Relaxed point defects in KNaTe2B2O10 (Pna21)

Each is one defect in a periodic cell, named by the atoms that it adds and removes. Nearby atoms may have rearranged, and its site needn't be the most stable one. Unless it was free, the lattice is the bulk crystal's, which may come from another functional.

One O vacancy (B16K8Na8O79Te16), relaxed in r2SCAN:
127
Lattice="0 6.086 -10.1349 0 0 -20.2698 -12.2085 0 0" pbc="T T T"
O -12.107 5.694 -29.359
O -9.04 6.046 -29.145
O -2.607 5.886 -29.035
O -4.701 4.837 -28.003
B -12.039 5.095 -27.976
Te -8.951 4.696 -27.785
O -7.056 5.003 -27.678
O -2.771 5.628 -26.334
B -3.911 5.93 -25.383
B -10.001 3.198 -25.343
O -10.912 4.361 -25.172
O -4.797 4.753 -25.176
O -6.201 2.648 -24.31
K -7.269 5.046 -24.231
O -9.21 2.938 -24.129
O -3.474 2.86 -23.951
K -1.171 4.212 -23.739
O -1.391 1.753 -22.935
B -6.288 2.055 -22.948
Te -9.376 1.638 -22.749
O -11.264 1.902 -22.614
O -6.378 3.198 -22.004
O -0.18 6.029 -21.884
O -9.145 3.091 -21.489
O -2.935 6.001 -21.542
O -3.29 2.612 -21.279
Na -4.641 4.496 -21.174
Na -10.718 4.736 -20.96
O -7.571 5.139 -20.778
O -1.351 4.015 -20.702
Te -7.497 3.251 -20.462
Te -1.379 5.915 -20.367
B -8.298 0.191 -20.284
B -2.19 2.868 -20.288
O -7.383 1.345 -20.109
O -1.265 1.714 -20.149
O -5.982 3.546 -19.399
O -12.121 5.675 -19.193
O -9.141 6.006 -19.1
O -2.944 3.094 -19.043
K -4.824 1.2 -18.903
O -8.694 3.243 -18.917
O -2.624 5.843 -18.909
K -11.127 1.95 -18.794
B -5.919 4.051 -17.962
O -4.709 4.828 -17.914
O -10.798 4.309 -17.841
B -12.048 5.057 -17.818
Te -8.923 4.73 -17.696
Te -2.863 4.384 -17.642
O -7.039 5.021 -17.645
O -0.944 4.122 -17.508
Na -7.756 1.575 -17.365
O -5.909 2.888 -17.122
O -11.983 0.123 -16.843
O -9.192 0.053 -16.395
O -3.239 2.98 -16.376
O -8.86 3.457 -16.265
O -2.83 5.673 -16.236
Na -1.541 1.422 -15.9
O -4.736 0.909 -15.694
O -10.781 2.059 -15.631
Te -10.821 0.171 -15.307
Te -4.994 2.851 -15.329
B -9.933 3.206 -15.256
B -3.942 5.918 -15.244
O -10.873 4.34 -15.071
O -4.858 4.848 -15.078
O -0.074 0.415 -14.135
O -3.121 0.115 -14.002
O -9.145 2.974 -14.018
O -9.583 0.211 -13.807
K -1.282 4.192 -13.847
O -3.579 2.851 -13.746
K -7.178 4.872 -13.571
B -0.151 1.045 -12.755
O -7.442 1.306 -12.837
O -1.366 1.815 -12.779
Te -3.232 1.41 -12.622
Te -9.375 1.706 -12.637
O -11.251 2.007 -12.498
O -5.167 0.978 -12.398
B -6.282 1.758 -12.271
O -0.233 5.946 -11.794
O -6.242 3.025 -11.661
O -9.021 3.182 -11.418
O -3.009 6.002 -11.356
O -9.427 0.53 -11.15
O -3.301 2.553 -11.093
Na -10.794 4.618 -10.935
Na -4.565 4.39 -10.687
O -1.377 4.007 -10.552
O -7.436 5.112 -10.528
Te -1.382 5.907 -10.257
B -8.352 0.194 -10.172
Te -7.507 3.227 -10.185
B -2.202 2.85 -10.13
O -7.386 1.32 -10.008
O -1.272 1.723 -9.94
O -6.036 3.418 -9.035
O -3 3.148 -8.921
O -8.79 3.244 -8.774
K -4.885 1.16 -8.509
K -11.124 1.908 -8.512
B -5.924 4.073 -7.67
O -10.809 4.326 -7.703
Te -2.817 4.426 -7.527
O -0.923 4.15 -7.424
O -11.995 0.087 -6.687
O -5.891 2.981 -6.686
O -9.202 0.097 -6.314
O -3.095 2.957 -6.303
O -8.907 3.445 -6.082
Na -1.488 1.371 -5.671
Na -7.516 1.592 -5.743
O -4.738 1.02 -5.525
O -10.842 2.054 -5.469
Te -10.808 0.144 -5.182
Te -4.7 2.886 -5.176
O -0.068 0.35 -4.008
O -3.114 0.13 -3.888
O -9.551 0.171 -3.709
O -7.501 1.252 -2.652
B -0.172 0.975 -2.643
Te -3.275 1.377 -2.473
O -5.174 1.134 -2.338
O -9.381 0.398 -1.007
